Relaxed structures from a DFT study of an O vacancy near the interface of Si4O5N2 on Si(001)

They can include metastable forms and reference structures, such as a clean host or a free molecule. Learned potentials proposed many of the starting structures, and made any amorphous part.

A reaction's end (H8N22O54Si154), relaxed in r2SCAN:
238
Lattice="11.5491 0 0 0 11.5491 0 -0.5436 -0.5228 28.8671" pbc="T T T"
O 10.918 7.275 0.151
O 3.307 11.326 0.322
O 0.402 11.354 0.3
Si 10.307 11.412 0.5
Si 9.304 3.831 0.555
O 5.151 6.022 0.594
Si 4.95 11.248 0.621
Si 2.199 3.557 0.663
Si 4.577 7.534 0.655
Si 5.192 3.276 0.826
Si 9.477 7.441 0.995
Si 2.277 7.59 1.016
Si 1.851 11.354 1.121
Si 9.566 1.786 1.81
O 5.555 8.071 1.843
Si 5.475 5.231 2.037
Si 1.8 5.529 2.027
Si 9.56 9.574 1.957
Si 5.488 1.452 2.136
Si 1.844 1.827 2.24
Si 9.389 5.508 2.217
Si 5.539 9.664 2.285
Si 1.824 9.427 2.38
Si 7.588 1.724 3.264
Si 11.356 1.863 3.414
Si 7.399 5.603 3.41
Si 11.407 5.562 3.429
Si 7.623 9.655 3.387
Si 3.657 5.565 3.51
Si 11.343 9.461 3.515
Si 3.704 1.727 3.637
Si 3.694 9.575 3.741
Si 7.501 3.654 4.736
Si 7.504 7.613 4.7
Si 7.588 -0.062 4.82
Si 11.358 7.505 4.813
Si 11.364 11.454 4.788
Si 3.704 3.691 4.92
Si 11.38 3.708 4.863
Si 3.704 7.522 4.875
Si 3.647 11.454 5.061
Si 9.41 7.544 6.138
Si 5.665 -0.111 6.23
Si 9.479 -0.094 6.201
Si 1.749 3.693 6.24
Si 5.65 3.683 6.221
Si 9.416 3.711 6.169
Si 1.739 7.546 6.186
Si 5.647 7.569 6.184
Si 1.67 -0.102 6.26
Si 9.421 5.644 7.544
Si 1.71 9.486 7.539
Si 9.446 9.49 7.517
Si 1.726 1.795 7.62
Si 5.634 1.781 7.606
Si 9.455 1.807 7.582
Si 1.748 5.643 7.578
Si 5.653 5.642 7.552
Si 5.624 9.493 7.558
Si 3.683 1.773 8.928
Si 3.701 5.654 8.914
Si 11.358 5.653 8.927
Si 3.651 9.513 8.874
Si 7.542 9.508 8.922
Si 11.36 9.502 8.911
Si 7.542 1.782 8.967
Si 11.367 1.8 8.969
Si 7.535 5.654 8.952
Si -0.172 -0.142 10.32
Si 3.659 -0.15 10.289
Si 7.528 -0.143 10.34
Si -0.171 3.724 10.3
Si 3.689 3.704 10.261
Si 7.526 3.718 10.292
Si -0.17 7.605 10.28
Si 3.663 7.614 10.259
Si 7.534 7.601 10.293
Si 1.778 3.692 11.638
Si 5.595 3.721 11.639
Si 9.446 3.694 11.632
Si 9.468 7.631 11.64
Si 5.582 7.683 11.62
Si 1.766 -0.147 11.697
Si 5.558 -0.141 11.675
Si 9.466 -0.132 11.701
Si 1.753 7.583 11.663
Si 5.532 5.728 12.873
Si 9.504 5.658 12.883
Si 5.557 1.789 13.016
Si 1.769 5.614 12.977
Si 1.746 1.792 13.057
Si 9.444 1.805 13.05
Si 1.8 9.485 13.09
Si 5.603 9.541 13.127
Si 9.461 9.509 13.093
Si 7.519 5.802 14.056
Si -0.176 5.483 14.298
Si 3.688 5.718 14.347
Si -0.187 1.763 14.43
Si 7.478 1.753 14.37
Si 3.67 1.85 14.439
Si -0.141 9.441 14.428
Si 7.552 9.653 14.514
Si 3.698 9.479 14.556
Si 7.326 3.878 15.289
Si -0.063 7.375 15.631
Si 7.5 7.582 15.595
Si -0.21 -0.166 15.801
Si 3.722 -0.063 15.818
Si 3.617 3.842 15.767
Si -0.252 3.652 15.856
Si 3.688 7.501 15.945
Si 7.611 0.019 16.042
Si 9.064 3.87 16.749
Si 5.631 4.462 16.817
Si 9.455 7.092 16.756
Si 1.733 0.269 17.01
H 1.784 1.761 17.042
Si 5.758 6.819 16.962
Si 1.72 4.396 17.113
H 0.829 9.189 17.077
Si 1.729 6.92 17.228
Si 5.582 -0.015 17.293
N 9.247 5.451 17.404
Si 9.642 -0.045 17.484
O 0.091 9.496 17.615
O 8.314 2.773 17.791
H 11.135 8.684 17.845
O 5.409 10.124 18.182
N 5.652 1.356 18.428
O 6.057 3.966 18.363
N 9.774 7.655 18.417
O 6.263 6.978 18.521
O 9.283 10.252 18.478
O 10.23 1.084 18.553
Si 6.909 2.602 18.616
O 1.994 3.681 18.568
Si 9.675 6.005 18.938
Si 1.855 -0.1 19.333
O 11.087 5.386 19.437
O 3.436 8.626 19.368
Si 9.316 8.948 19.444
Si 1.829 8.253 19.479
Si 4.433 9.915 19.488
N 3.573 -0.127 19.58
Si 4.542 1.3 19.79
Si 7.1 7.024 19.908
Si 10.879 1.272 20.046
N 1.053 1.444 19.953
Si 1.919 2.992 20.038
N 1.261 9.9 20.028
O 7.414 2.291 20.115
N 8.467 5.911 20.116
N 7.761 8.621 20.06
O 1.345 7.03 20.537
N 3.481 2.493 20.581
O 10.377 8.997 20.723
O 7.534 -0.341 20.825
Si 0.424 5.649 20.78
O 5.366 9.654 20.786
O 10.654 -0.075 20.896
O 10.155 2.443 20.912
H 6.106 6.761 20.948
O 1.294 4.245 20.97
Si 6.964 9.715 21.087
Si -0.042 10.119 21.141
Si 7.047 1.157 21.24
N 5.368 1.131 21.345
Si 9.008 5.63 21.721
N 10.747 5.859 22.008
H 2.911 0.474 22.084
Si 3.878 1.575 22.075
O 8.627 4.135 22.202
Si 9.252 2.648 22.265
O 7.997 1.626 22.462
O 8.09 6.681 22.548
O 7.258 9.252 22.624
O 0.589 10.304 22.64
Si 7.211 7.789 23.323
O 5.629 7.38 23.374
O 3.939 2.022 23.644
O 10.165 2.454 23.574
H 1.24 4.704 23.728
Si 10.956 6.15 23.703
O 10.793 7.734 24.054
Si 1.018 10.855 24.131
H 7.065 4.36 24.339
N 0.856 5.448 24.295
O 3.223 8.074 24.338
O 2.518 -0.092 24.371
O 9.64 5.523 24.442
O 0.045 0.521 24.557
Si 4.7 7.492 24.695
Si 3.58 1.018 24.916
Si 10.503 1.645 24.928
N 7.829 7.732 24.918
N 0.876 9.466 25.12
N 7.102 4.938 25.166
Si 8.381 6.069 25.313
Si 10.903 8.738 25.332
O 4.92 0.258 25.417
O 4.59 6.013 25.39
O 9.785 9.897 25.43
Si 2.192 8.484 25.544
O 9.227 0.908 25.602
N 5.375 8.61 25.818
O 11.054 2.742 25.97
Si 1.344 5.529 25.953
Si 7.058 8.821 26.031
N 7.275 10.544 26.022
O 3.031 1.929 26.137
Si 5.729 5.13 26.171
O 1.807 7.055 26.212
Si 8.905 11.003 26.242
O 2.469 4.445 26.38
Si 5.936 -0.089 26.652
O 10.882 7.89 26.705
O 2.953 9.361 26.658
N 5.094 3.658 26.793
N 8.868 6.139 26.937
Si 3.399 3.271 27.011
N -0.001 5.231 26.995
Si 4.452 9.094 27.171
O 6.494 1.29 27.302
Si -0.391 3.589 27.337
O 6.294 6.021 27.419
Si 10.458 6.49 27.414
O 7.455 8.37 27.547
O 9.229 11 27.835
Si 6.075 2.742 27.93
Si 7.628 6.784 27.944
N 5.098 10.533 27.877
O 0.713 2.823 28.222
O 4.384 7.883 28.222
O 9.867 3.559 28.275
O 7.419 3.444 28.49
H 1.21 7.309 28.528
N 3.187 2.982 28.729

A reaction's end (H8N22O54Si154), relaxed in r2SCAN:
238
Lattice="11.5491 0 0 0 11.5491 0 -0.5436 -0.5228 28.8671" pbc="T T T"
O 10.9 7.307 0.184
O 3.302 11.327 0.319
O 0.391 11.351 0.29
Si 10.296 11.424 0.49
Si 2.191 3.553 0.639
Si 9.288 3.853 0.588
O 5.144 6.023 0.587
Si 4.568 7.534 0.646
Si 4.944 11.254 0.622
Si 5.201 3.284 0.826
Si 9.452 7.457 1.016
Si 2.269 7.585 1.008
Si 1.842 11.35 1.111
Si 9.557 1.79 1.809
O 5.556 8.072 1.827
Si 5.466 5.239 2.034
Si 1.784 5.522 2.007
Si 9.546 9.589 1.959
Si 5.488 1.456 2.13
Si 1.833 1.826 2.219
Si 9.36 5.525 2.241
Si 5.532 9.662 2.278
Si 1.815 9.421 2.367
Si 7.583 1.719 3.259
Si 11.353 1.858 3.403
Si 7.376 5.609 3.423
Si 11.4 5.56 3.418
Si 7.612 9.655 3.385
Si 3.64 5.56 3.495
Si 11.338 9.454 3.503
Si 3.694 1.724 3.617
Si 3.686 9.563 3.727
Si 7.496 3.648 4.727
Si 7.496 7.614 4.703
Si 7.584 -0.067 4.812
Si 11.383 3.704 4.847
Si 11.358 7.498 4.803
Si 11.37 11.444 4.769
Si 3.699 3.685 4.902
Si 3.698 7.511 4.864
Si 3.643 11.445 5.036
Si 9.42 3.7 6.147
Si 9.411 7.531 6.127
Si 9.486 -0.112 6.175
Si 1.75 3.681 6.225
Si 5.644 3.67 6.203
Si 1.738 7.533 6.179
Si 5.639 7.557 6.179
Si 1.672 11.431 6.241
Si 5.658 11.423 6.208
Si 9.471 1.788 7.544
Si 5.655 5.624 7.54
Si 9.428 5.626 7.527
Si 1.718 9.474 7.528
Si 5.623 9.483 7.544
Si 9.455 9.478 7.498
Si 1.734 1.777 7.597
Si 5.63 1.763 7.575
Si 1.753 5.625 7.567
Si 3.689 1.748 8.906
Si 7.553 1.752 8.902
Si 11.376 1.774 8.939
Si 3.708 5.629 8.904
Si 7.544 5.625 8.933
Si 11.362 5.626 8.914
Si 3.658 9.496 8.866
Si 7.55 9.492 8.896
Si 11.367 9.484 8.894
Si 3.701 3.67 10.244
Si 7.544 3.661 10.238
Si 3.676 7.592 10.243
Si -0.158 -0.16 10.3
Si 3.676 -0.165 10.278
Si 7.545 -0.147 10.295
Si -0.162 3.686 10.277
Si -0.16 7.583 10.258
Si 7.549 7.581 10.26
Si 5.596 -0.143 11.642
Si 1.786 3.647 11.615
Si 9.446 3.625 11.592
Si 5.631 3.658 11.591
Si 1.761 7.557 11.64
Si 9.477 7.604 11.613
Si 5.606 7.659 11.591
Si 1.779 -0.169 11.679
Si 9.471 -0.144 11.665
Si 9.495 5.595 12.804
Si 5.595 5.666 12.787
Si 1.778 5.576 12.935
Si 5.58 1.762 13.023
Si 9.461 9.504 13.047
Si 1.764 1.757 13.057
Si 9.463 1.759 13.059
Si 1.822 9.46 13.064
Si 5.653 9.541 13.075
Si 7.548 5.754 14.027
Si -0.206 5.394 14.205
Si 3.759 5.616 14.222
Si 7.5 1.716 14.391
Si -0.149 9.434 14.369
Si -0.159 1.725 14.45
Si 3.683 1.815 14.451
Si 3.758 9.483 14.475
Si 7.582 9.617 14.505
Si 7.37 3.853 15.296
Si -0.136 7.339 15.427
Si 7.596 7.532 15.576
Si 3.91 7.446 15.688
Si -0.172 -0.228 15.807
Si 3.722 -0.107 15.824
Si 3.623 3.829 15.754
Si -0.226 3.633 15.86
Si 7.619 -0.036 16.066
Si 1.824 7.115 16.642
Si 9.101 3.862 16.776
Si 5.649 4.426 16.791
Si 9.545 7.072 16.787
Si 5.853 6.768 16.921
Si 1.746 0.177 17.063
H 1.715 1.678 17.079
Si 1.736 4.48 17.11
O 1.82 8.733 17.218
Si 5.561 -0.083 17.318
H 0.931 9.034 17.446
Si 9.687 -0.027 17.474
N 9.361 5.427 17.452
O 8.314 2.759 17.79
O 5.295 10.058 18.197
O 6.039 3.921 18.341
N 5.658 1.302 18.439
N 9.832 7.656 18.421
O 10.255 1.138 18.522
O 6.315 6.95 18.491
O 9.503 10.248 18.47
Si 6.905 2.571 18.607
O 1.989 3.769 18.582
H 0.872 7.804 18.915
Si 9.777 6.029 18.983
Si 1.832 -0.048 19.422
Si 9.396 8.951 19.431
O -0.33 5.526 19.526
Si 4.366 9.883 19.548
N 3.551 -0.129 19.633
O 3.313 8.627 19.613
Si 4.544 1.287 19.802
Si 7.165 7.039 19.873
Si 1.719 8.371 19.948
Si 10.86 1.363 20.031
N 1.04 1.512 19.969
Si 1.935 3.051 20.047
N 7.803 8.652 19.993
O 7.403 2.293 20.112
N 8.534 5.929 20.134
N 1.19 10.051 20.224
N 3.496 2.509 20.568
O 7.532 -0.333 20.793
O 10.352 9.067 20.794
O 5.387 9.641 20.784
O 10.547 0.051 20.917
O 10.14 2.552 20.88
Si 0.483 5.693 20.934
H 6.169 6.799 20.917
O 1.339 4.268 21.036
O 1.442 7.065 20.99
Si 6.99 9.712 21.049
Si 7.048 1.157 21.238
Si -0.166 10.266 21.253
N 5.368 1.133 21.36
Si 9.011 5.629 21.756
H 2.894 0.524 22.099
Si 3.881 1.607 22.08
N 10.735 5.834 22.085
O 8.592 4.143 22.242
Si 9.25 2.669 22.26
O 8.016 1.619 22.446
O 8.085 6.678 22.571
O 7.295 9.248 22.586
O 0.404 10.455 22.765
Si 7.213 7.805 23.323
O 5.625 7.418 23.373
O 3.946 2.054 23.648
O 10.187 2.435 23.55
H 1.219 4.688 23.792
Si 10.948 6.151 23.763
O 10.801 7.739 24.106
Si 0.971 10.936 24.231
N 0.854 5.454 24.343
O 3.212 8.104 24.342
O 2.495 -0.047 24.379
H 7.066 4.389 24.35
O 9.631 5.528 24.493
Si 4.691 7.517 24.692
O 0.066 0.612 24.756
Si 3.571 1.055 24.919
N 7.824 7.755 24.925
Si 10.455 1.706 24.967
N 7.095 4.963 25.182
N 0.865 9.505 25.156
Si 8.37 6.093 25.339
O 4.899 0.279 25.425
O 4.582 6.036 25.385
Si 10.894 8.769 25.363
O 9.778 9.933 25.425
O 9.168 0.942 25.588
Si 2.188 8.522 25.552
N 5.367 8.626 25.821
O 10.904 2.854 25.997
Si 1.346 5.567 25.992
Si 7.047 8.839 26.037
N 7.259 10.56 26.019
O 3.02 1.974 26.131
Si 5.719 5.156 26.177
O 1.797 7.1 26.226
Si 8.883 11.032 26.234
O 2.477 4.494 26.425
Si 5.922 -0.073 26.653
O 10.86 7.945 26.75
O 2.955 9.401 26.657
N 5.093 3.68 26.799
Si 3.4 3.298 27.022
N 0.002 5.287 27.038
N 8.859 6.17 26.963
Si 4.447 9.11 27.174
O 6.482 1.305 27.298
Si -0.409 3.651 27.373
O 6.281 6.047 27.425
Si 10.447 6.534 27.447
O 7.44 8.395 27.557
O 9.219 11.03 27.826
Si 6.083 2.761 27.926
N 5.098 10.544 27.882
Si 7.611 6.811 27.961
O 0.733 2.837 28.168
O 4.362 7.892 28.215
O 9.921 3.645 28.401
O 7.45 3.445 28.455
H 1.206 7.313 28.522
N 3.193 2.982 28.733

A reaction's end (H8N22O54Si154), relaxed in r2SCAN:
238
Lattice="11.5491 0 0 0 11.5491 0 -0.5436 -0.5228 28.8671" pbc="T T T"
O 10.917 7.279 0.139
O 3.308 11.329 0.326
O 0.404 11.358 0.306
Si 9.307 3.831 0.538
Si 10.309 11.412 0.508
O 5.15 6.027 0.594
Si 4.951 11.253 0.623
Si 2.195 3.567 0.672
Si 4.577 7.54 0.654
Si 5.184 3.281 0.825
Si 9.48 7.445 0.989
Si 2.278 7.594 1.019
Si 1.853 11.359 1.127
Si 9.57 1.79 1.809
O 5.558 8.076 1.841
Si 5.476 5.235 2.035
Si 1.805 5.535 2.037
Si 9.565 9.574 1.962
Si 5.488 1.458 2.138
Si 1.847 1.832 2.247
Si 9.401 5.508 2.206
Si 5.542 9.668 2.286
Si 1.827 9.431 2.384
Si 7.59 1.728 3.264
Si 11.358 1.866 3.417
Si 7.408 5.602 3.403
Si 11.41 5.565 3.432
Si 7.626 9.656 3.389
Si 3.663 5.569 3.516
Si 11.348 9.462 3.52
Si 3.707 1.729 3.643
Si 3.699 9.577 3.745
Si 7.505 3.657 4.738
Si 7.509 7.611 4.699
Si 7.59 -0.06 4.821
Si 11.362 7.506 4.817
Si 11.368 11.457 4.791
Si 3.709 3.694 4.927
Si 11.383 3.71 4.867
Si 3.708 7.524 4.88
Si 3.651 11.455 5.065
Si 9.413 7.546 6.139
Si 5.67 -0.109 6.235
Si 9.482 -0.094 6.202
Si 1.752 3.694 6.246
Si 5.655 3.685 6.229
Si 9.419 3.712 6.173
Si 1.743 7.546 6.191
Si 5.652 7.569 6.186
Si 1.673 -0.101 6.264
Si 9.425 5.648 7.546
Si 1.714 9.486 7.544
Si 9.449 9.491 7.518
Si 1.73 1.795 7.626
Si 5.64 1.781 7.615
Si 9.459 1.805 7.585
Si 1.751 5.644 7.585
Si 5.657 5.646 7.56
Si 5.628 9.493 7.562
Si 3.686 1.771 8.938
Si 3.704 5.655 8.924
Si 11.359 5.655 8.932
Si 3.655 9.511 8.88
Si 7.547 9.507 8.925
Si 11.362 9.501 8.914
Si 7.55 1.78 8.975
Si 11.369 1.797 8.974
Si 7.542 5.66 8.957
Si 3.661 -0.155 10.298
Si -0.17 -0.146 10.326
Si 7.535 -0.15 10.348
Si -0.172 3.723 10.301
Si 3.693 3.704 10.272
Si 7.537 3.723 10.291
Si -0.169 7.607 10.287
Si 3.664 7.617 10.27
Si 7.542 7.606 10.303
Si 1.772 3.693 11.639
Si 5.611 3.722 11.636
Si 9.45 3.697 11.641
Si 5.586 7.682 11.627
Si 1.765 -0.152 11.707
Si 5.564 -0.145 11.68
Si 9.472 -0.142 11.714
Si 1.75 7.586 11.674
Si 9.475 7.633 11.656
Si 5.548 5.724 12.875
Si 9.51 5.66 12.897
Si 5.574 1.79 13.009
Si 1.758 5.615 12.981
Si 1.744 1.793 13.056
Si 9.434 1.8 13.05
Si 1.803 9.483 13.112
Si 5.622 9.537 13.139
Si 9.47 9.506 13.123
Si 7.527 5.797 14.072
Si -0.177 5.503 14.322
Si 3.691 5.699 14.325
Si 7.48 1.732 14.387
Si -0.199 1.786 14.421
Si 3.684 1.875 14.41
Si -0.132 9.443 14.476
Si 7.561 9.638 14.54
Si 3.714 9.488 14.56
Si 7.317 3.863 15.288
Si 7.532 7.568 15.625
Si -0.046 7.379 15.692
Si -0.196 -0.123 15.801
Si 3.721 -0.004 15.797
Si 3.601 3.84 15.759
Si -0.268 3.652 15.866
Si 3.704 7.435 15.941
Si 7.614 -0.007 16.074
H 2.36 9.204 16.54
Si 9.042 3.849 16.759
Si 5.619 4.447 16.809
Si 9.489 7.081 16.803
H 1.683 1.887 16.919
Si 1.737 0.386 16.993
Si 5.776 6.801 16.966
H 0.908 9.368 17.028
Si 1.703 4.361 17.123
Si 5.556 -0.033 17.297
Si 1.716 6.847 17.265
O 1.823 9.581 17.264
N 9.236 5.425 17.412
Si 9.673 -0.046 17.497
O 8.281 2.752 17.795
O 5.322 10.094 18.151
N 5.632 1.323 18.448
O 6.021 3.941 18.354
O 9.512 10.179 18.434
O 6.251 6.96 18.531
N 9.818 7.59 18.453
O 10.203 1.093 18.579
Si 6.877 2.585 18.625
O 2.003 3.668 18.583
Si 9.665 5.956 18.957
Si 1.816 -0.058 19.287
Si 1.786 8.225 19.418
Si 9.4 8.904 19.435
O 11.061 5.303 19.457
O 3.4 8.587 19.454
Si 4.388 9.883 19.495
N 3.527 -0.158 19.6
Si 4.515 1.262 19.806
Si 7.117 7.046 19.899
N 1.138 9.904 19.862
N 1.025 1.459 19.981
N 7.8 8.643 19.997
Si 10.856 1.276 20.076
O 7.371 2.308 20.133
Si 1.909 2.991 20.058
N 8.445 5.891 20.127
O 1.288 7.032 20.519
N 3.471 2.474 20.591
O 5.39 9.648 20.746
O 7.539 -0.326 20.784
Si 0.405 5.636 20.782
O 10.373 8.974 20.778
O 10.634 -0.078 20.921
O 10.119 2.442 20.934
O 1.301 4.25 20.99
H 6.128 6.843 20.957
Si 6.989 9.719 21.038
Si -0.046 10.116 21.111
Si 7.024 1.152 21.242
N 5.346 1.091 21.357
Si 8.987 5.618 21.732
N 10.726 5.843 22.011
H 2.888 0.474 22.105
Si 3.864 1.565 22.087
O 8.59 4.13 22.226
Si 9.217 2.645 22.285
O 7.966 1.615 22.473
O 8.084 6.678 22.559
O 7.277 9.252 22.578
O 0.67 10.296 22.578
Si 7.21 7.805 23.309
O 5.626 7.407 23.368
O 10.132 2.462 23.592
O 3.935 2.027 23.651
H 1.256 4.736 23.706
Si 10.945 6.151 23.697
O 10.777 7.738 24.039
Si 1.03 10.847 24.092
H 7.054 4.378 24.331
N 0.848 5.455 24.29
O 3.22 8.081 24.332
O 2.517 -0.09 24.381
O 0.029 0.503 24.489
O 9.635 5.527 24.45
Si 4.698 7.505 24.69
Si 3.577 1.023 24.923
Si 10.514 1.634 24.921
N 7.822 7.748 24.911
N 0.871 9.464 25.09
N 7.095 4.949 25.164
Si 8.371 6.083 25.306
Si 10.898 8.739 25.318
O 4.92 0.266 25.422
O 4.587 6.025 25.384
O 9.782 9.897 25.433
Si 2.185 8.486 25.535
O 9.248 0.907 25.625
N 5.369 8.622 25.817
Si 1.338 5.532 25.946
O -0.444 2.715 25.96
Si 7.052 8.832 26.029
N 7.275 10.554 26.025
O 3.029 1.932 26.146
Si 5.723 5.141 26.169
O 1.805 7.058 26.208
Si 8.908 11.002 26.25
O 2.463 4.449 26.378
Si 5.935 -0.08 26.656
O 10.886 7.887 26.689
O 2.942 9.366 26.653
N 5.088 3.668 26.794
N 8.858 6.152 26.932
Si 3.394 3.279 27.012
N -0.011 5.227 26.983
Si 4.442 9.104 27.168
O 6.494 1.3 27.306
Si -0.391 3.581 27.321
O 6.287 6.03 27.419
Si 10.453 6.491 27.402
O 7.448 8.379 27.546
O 9.227 10.987 27.844
Si 6.067 2.751 27.932
Si 7.622 6.794 27.942
N 5.092 10.541 27.877
O 0.695 2.836 28.245
O 9.838 3.533 28.221
O 4.376 7.894 28.222
O 7.401 3.458 28.509
H 1.208 7.308 28.531
N 3.179 2.991 28.731

A reaction's end (H8N22O54Si154), relaxed in r2SCAN:
238
Lattice="11.5491 0 0 0 11.5491 0 -0.5436 -0.5228 28.8671" pbc="T T T"
O 10.9 7.31 0.163
O 0.391 11.343 0.293
O 3.304 11.32 0.324
Si 10.296 11.422 0.491
Si 2.191 3.554 0.633
Si 9.29 3.856 0.595
O 5.158 6.022 0.593
Si 4.946 11.252 0.631
Si 4.574 7.53 0.653
Si 5.201 3.289 0.823
Si 9.456 7.45 1.006
Si 2.273 7.578 1.014
Si 1.842 11.344 1.115
Si 9.558 1.787 1.813
O 5.559 8.07 1.833
Si 5.47 5.234 2.042
Si 1.784 5.513 2.015
Si 9.543 9.582 1.958
Si 5.486 1.459 2.131
Si 1.833 1.823 2.218
Si 9.357 5.524 2.247
Si 5.532 9.659 2.29
Si 1.816 9.414 2.374
Si 7.582 1.711 3.267
Si 11.354 1.848 3.409
Si 11.397 5.546 3.426
Si 7.376 5.6 3.437
Si 7.613 9.645 3.396
Si 3.641 5.545 3.503
Si 11.336 9.442 3.507
Si 3.692 1.716 3.622
Si 3.685 9.552 3.738
Si 7.495 3.636 4.743
Si 7.493 7.603 4.716
Si 7.583 -0.076 4.824
Si 11.355 7.484 4.809
Si 11.367 11.432 4.777
Si 3.699 3.671 4.917
Si 11.377 3.689 4.86
Si 3.696 7.497 4.872
Si 3.642 11.437 5.046
Si 9.41 7.511 6.136
Si 5.643 3.649 6.225
Si 1.746 3.664 6.239
Si 9.416 3.679 6.169
Si 1.735 7.515 6.186
Si 5.635 7.538 6.191
Si 5.655 11.409 6.224
Si 9.485 11.421 6.189
Si 1.669 11.416 6.251
Si 9.423 5.609 7.544
Si 1.714 9.455 7.534
Si 9.455 9.454 7.506
Si 5.63 1.741 7.606
Si 1.727 1.758 7.614
Si 9.464 1.765 7.571
Si 1.748 5.609 7.58
Si 5.651 5.606 7.559
Si 5.617 9.463 7.556
Si 3.68 1.726 8.931
Si 7.552 1.717 8.947
Si 3.701 5.611 8.922
Si 11.36 5.61 8.93
Si 3.65 9.471 8.876
Si 7.549 9.456 8.901
Si 11.366 9.458 8.905
Si 11.371 1.752 8.964
Si 7.54 5.603 8.956
Si 7.542 3.642 10.269
Si -0.164 3.672 10.295
Si 3.689 3.653 10.267
Si -0.159 7.563 10.281
Si 3.666 7.573 10.264
Si 7.544 7.559 10.285
Si 7.544 11.338 10.324
Si -0.164 11.356 10.316
Si 3.661 11.351 10.294
Si 1.775 3.639 11.645
Si 5.62 3.64 11.611
Si 9.452 3.619 11.62
Si 5.594 7.629 11.613
Si 9.477 7.579 11.637
Si 1.765 -0.209 11.703
Si 9.476 -0.208 11.697
Si 1.758 7.528 11.674
Si 5.58 11.334 11.656
Si 5.558 5.647 12.821
Si 9.513 5.589 12.851
Si 5.582 1.705 12.992
Si 9.456 1.722 13.042
Si 1.776 5.556 12.989
Si 1.751 1.727 13.058
Si 1.805 9.427 13.109
Si 9.485 9.445 13.116
Si 5.605 9.486 13.133
Si 7.534 5.757 14.022
Si -0.196 5.431 14.285
Si 3.74 5.616 14.299
Si -0.186 1.674 14.438
Si 3.7 1.745 14.405
Si 7.495 1.709 14.363
Si -0.122 9.328 14.479
Si 7.564 9.612 14.515
Si 3.702 9.395 14.569
Si 7.347 3.844 15.267
Si 7.502 7.536 15.581
Si 3.675 3.715 15.702
Si 0.03 7.274 15.672
Si -0.172 -0.265 15.823
Si 3.711 -0.134 15.83
Si -0.238 3.575 15.826
Si 3.676 7.374 15.877
Si 7.62 -0.012 16.05
Si 9.088 3.841 16.72
Si 9.489 7.035 16.678
Si 5.646 4.426 16.783
Si 5.742 6.778 16.927
Si 1.779 4.275 16.972
Si 1.737 0.183 17.084
H 1.699 1.675 17.068
Si 1.804 6.637 17.14
Si 5.573 -0.005 17.292
N 9.236 5.435 17.406
Si 9.677 -0.016 17.475
O 8.336 2.755 17.772
H 0.452 9.737 18.163
O 5.356 10.152 18.201
O 6.089 3.974 18.344
H 10.868 7.886 18.339
O 0.715 8.807 18.267
N 5.663 1.377 18.419
O 10.26 1.126 18.544
O 2.037 3.658 18.497
O 6.252 6.967 18.496
N 9.858 7.648 18.469
O 9.477 10.234 18.465
Si 6.93 2.608 18.592
Si 9.651 5.939 18.945
O 11.072 5.39 19.45
O 3.251 8.801 19.377
Si 1.838 0.073 19.473
Si 9.327 9.008 19.498
Si 4.36 9.996 19.49
N 3.564 -0.014 19.604
Si 1.645 8.61 19.637
Si 4.558 1.39 19.788
Si 7.072 7.041 19.882
Si 10.857 1.415 20.046
N 1.034 1.596 20.01
Si 1.954 3.125 20.015
N 7.75 8.652 20.006
O 7.439 2.308 20.092
N 8.448 5.936 20.116
N 1.23 10.2 20.32
O 1.199 7.249 20.492
N 3.502 2.589 20.585
O 7.499 -0.321 20.787
Si 0.425 5.778 20.752
O 10.345 9.15 20.791
O 5.321 9.662 20.759
O 10.138 2.616 20.874
O 1.381 4.432 20.915
H 6.089 6.82 20.94
O 10.534 0.123 20.962
Si 6.921 9.738 21.047
Si 7.056 1.191 21.223
N 5.379 1.204 21.344
Si -0.164 10.345 21.295
Si 9.007 5.678 21.734
N 10.748 5.929 22.002
H 2.909 0.569 22.085
Si 3.891 1.658 22.077
O 8.618 4.192 22.245
Si 9.258 2.707 22.26
O 8.024 1.655 22.432
O 8.079 6.738 22.529
O 7.234 9.28 22.579
O 0.343 10.496 22.824
Si 7.195 7.832 23.316
O 5.615 7.421 23.372
O 10.191 2.446 23.548
O 3.962 2.075 23.653
H 1.254 4.758 23.732
Si 10.966 6.205 23.704
O 10.822 7.788 24.07
H 7.065 4.413 24.317
N 0.854 5.489 24.306
O 3.212 8.116 24.346
Si 0.967 10.97 24.267
O 2.496 -0.022 24.37
O 9.638 5.583 24.424
Si 4.687 7.523 24.697
O 0.08 0.652 24.81
Si 3.579 1.069 24.918
N 7.827 7.775 24.906
Si 10.444 1.727 24.976
N 7.103 4.98 25.153
N 0.873 9.53 25.178
Si 8.381 6.112 25.307
O 4.899 0.28 25.426
O 4.585 6.037 25.378
Si 10.9 8.792 25.351
O 9.78 9.953 25.416
O 9.154 0.952 25.577
Si 2.191 8.536 25.561
N 5.371 8.627 25.824
O 10.859 2.885 26.005
Si 1.344 5.577 25.966
Si 7.051 8.847 26.034
N 7.258 10.566 26.02
O 3.025 1.982 26.131
Si 5.729 5.159 26.161
O 1.796 7.107 26.218
Si 8.882 11.044 26.233
O 2.476 4.499 26.393
Si 5.919 -0.07 26.658
O 10.857 7.95 26.725
O 2.965 9.403 26.669
N 5.1 3.688 26.79
N 8.868 6.172 26.931
Si 3.402 3.313 27.014
N 0.006 5.296 27.016
Si 4.456 9.108 27.184
O 6.479 1.309 27.298
Si -0.412 3.669 27.379
O 6.292 6.047 27.41
Si 10.451 6.542 27.427
O 7.456 8.392 27.546
O 9.225 11.04 27.822
Si 6.086 2.768 27.924
Si 7.624 6.805 27.944
N 5.104 10.543 27.889
O 0.736 2.846 28.155
O 4.372 7.886 28.219
O 7.463 3.442 28.444
O 9.935 3.68 28.428
H 1.21 7.301 28.527
N 3.195 2.997 28.725
